Relaxed crystal structures

Cu7O4 (R-3m), relaxed in r2SCAN:
{"group": "R-3m", "cell": {"a": 5.971, "c": 14.285}, "sites": [["Cu", "3b", 0, 0, 0.5], ["Cu", "9e", 0.5, 0, 0], ["Cu", "9d", 0.5, 0, 0.5], ["O", "6c", 0, 0, 0.1263], ["O", "6c", 0, 0, 0.3724]]}

Cu15O8 (R-3m), relaxed in r2SCAN:
{"group": "R-3m", "cell": {"a": 11.823, "c": 7.243}, "sites": [["Cu", "9e", 0.5, 0, 0], ["Cu", "18f", 0.2567, 0, 0], ["Cu", "18h", 0.2534, 0.7466, -0.0218], ["O", "6c", 0, 0, 0.207], ["O", "18h", 0.4959, 0.5041, 0.2543]]}

Cu31O16 (R-3m), relaxed in r2SCAN:
{"group": "R-3m", "cell": {"a": 11.941, "c": 14.64}, "sites": [["Cu", "9e", 0.5, 0, 0], ["Cu", "18f", 0.2524, 0, 0], ["Cu", "18h", 0.25, 0.75, 0.0003], ["Cu", "3b", 0, 0, 0.5], ["Cu", "9d", 0.5, 0, 0.5], ["Cu", "18g", 0.2532, 0, 0.5], ["Cu", "18h", 0.2528, 0.7472, 0.5048], ["O", "6c", 0, 0, 0.1137], ["O", "6c", 0, 0, 0.3755], ["O", "18h", 0.5023, 0.4977, 0.1261], ["O", "18h", 0.5, 0.5, 0.3747]]}

Cu15O8 (R-3m), relaxed in r2SCAN:
{"group": "R-3m", "cell": {"a": 5.967, "c": 29}, "sites": [["Cu", "6c", 0, 0, 0.2507], ["Cu", "3b", 0, 0, 0.5], ["Cu", "9e", 0.5, 0, 0], ["Cu", "18h", 0.5027, 0.4973, 0.2518], ["Cu", "9d", 0.5, 0, 0.5], ["O", "6c", 0, 0, 0.0594], ["O", "6c", 0, 0, 0.1877], ["O", "6c", 0, 0, 0.3137], ["O", "6c", 0, 0, 0.4364]]}

Cu29O16 (R-3m), relaxed in r2SCAN:
{"group": "R-3m", "cell": {"a": 11.93, "c": 14.392}, "sites": [["Cu", "3a", 0, 0, 0], ["Cu", "18f", 0.2482, 0, 0], ["Cu", "18h", 0.2498, 0.7502, 0.0009], ["Cu", "3b", 0, 0, 0.5], ["Cu", "9d", 0.5, 0, 0.5], ["Cu", "18g", 0.2475, 0, 0.5], ["Cu", "18h", 0.2478, 0.7522, 0.4974], ["O", "6c", 0, 0, 0.129], ["O", "6c", 0, 0, 0.3728], ["O", "18h", 0.4983, 0.5017, 0.1226], ["O", "18h", 0.4998, 0.5002, 0.3733]]}

Cu23O12 (P-3m1), relaxed in r2SCAN:
{"group": "P-3m1", "cell": {"a": 5.974, "c": 14.587}, "sites": [["Cu", "3e", 0.5, 0, 0], ["Cu", "3f", 0.5, 0, 0.5], ["Cu", "1b", 0, 0, 0.5], ["Cu", "2d", "1/3", "2/3", 0.8351], ["Cu", "2d", "1/3", "2/3", 0.3285], ["Cu", "6i", 0.1639, 0.8361, 0.1607], ["Cu", "6i", 0.8336, 0.1664, 0.3318], ["O", "2c", 0, 0, 0.1174], ["O", "2c", 0, 0, 0.3746], ["O", "2d", "1/3", "2/3", 0.9605], ["O", "2d", "1/3", "2/3", 0.7094], ["O", "2d", "1/3", "2/3", 0.2024], ["O", "2d", "1/3", "2/3", 0.4551]]}

Cu23O12 (P-3m1), relaxed in HSE06:
{"group": "P-3m1", "cell": {"a": 6.032, "c": 14.759}, "sites": [["Cu", "3e", 0.5, 0, 0], ["Cu", "3f", 0.5, 0, 0.5], ["Cu", "1b", 0, 0, 0.5], ["Cu", "2d", "1/3", "2/3", 0.8348], ["Cu", "2d", "1/3", "2/3", 0.3301], ["Cu", "6i", 0.1645, 0.8355, 0.1642], ["Cu", "6i", 0.8336, 0.1664, 0.3323], ["O", "2c", 0, 0, 0.1248], ["O", "2c", 0, 0, 0.3749], ["O", "2d", "1/3", "2/3", 0.9604], ["O", "2d", "1/3", "2/3", 0.7091], ["O", "2d", "1/3", "2/3", 0.2042], ["O", "2d", "1/3", "2/3", 0.4562]]}

Cu23O12 (P222), relaxed in r2SCAN:
{"group": "P222", "cell": {"a": 5.764, "b": 5.998, "c": 12.667}, "sites": [["Cu", "1a", 0, 0, 0], ["Cu", "2k", 0.2497, 0.5, 0], ["Cu", "4u", -0.0063, 0.2633, 0.1631], ["Cu", "4u", 0.5183, 0.2349, 0.1538], ["Cu", "4u", 0.2534, 0.0018, 0.3254], ["Cu", "4u", 0.2529, 0.5045, 0.3252], ["Cu", "2n", 0, 0.2478, 0.5], ["Cu", "2p", 0.5, 0.2488, 0.5], ["O", "4u", 0.7656, 0.2221, 0.0627], ["O", "4u", 0.2626, 0.2534, 0.2425], ["O", "4u", 0.7506, 0.2473, 0.4106]]}

Cu23O12 (P-1), relaxed in r2SCAN:
{"group": "P-1", "cell": {"a": 9.404, "b": 7.284, "c": 8.42, "alpha": 54.58, "beta": 89.89, "gamma": 75}, "sites": [["Cu", "1b", 0, 0, 0.5], ["Cu", "1h", 0.5, 0.5, 0.5], ["Cu", "1e", 0.5, 0.5, 0], ["Cu", "2i", 0.3271, 0.3378, 0.3284], ["Cu", "2i", 0.3283, 0.3349, 0.835], ["Cu", "2i", 0.0005, 0.47, 0.7658], ["Cu", "2i", 0.3344, 0.8343, 0.0811], ["Cu", "2i", 0.3263, 0.8356, 0.5836], ["Cu", "2i", 0.1591, 0.1518, 0.1633], ["Cu", "2i", 0.1673, 0.1748, 0.6539], ["Cu", "2i", 0.8396, 0.312, 0.082], ["Cu", "2i", 0.8337, 0.3404, 0.5726], ["Cu", "2i", 0.4948, 0.0007, 0.2497], ["O", "2i", 0, 0.2069, 0.0048], ["O", "2i", 0, 0.2644, 0.482], ["O", "2i", 0.3314, 0.5855, 0.3334], ["O", "2i", 0.327, 0.5856, 0.8387], ["O", "2i", 0.676, 0.9135, 0.6717], ["O", "2i", 0.6665, 0.9149, 0.1722]]}
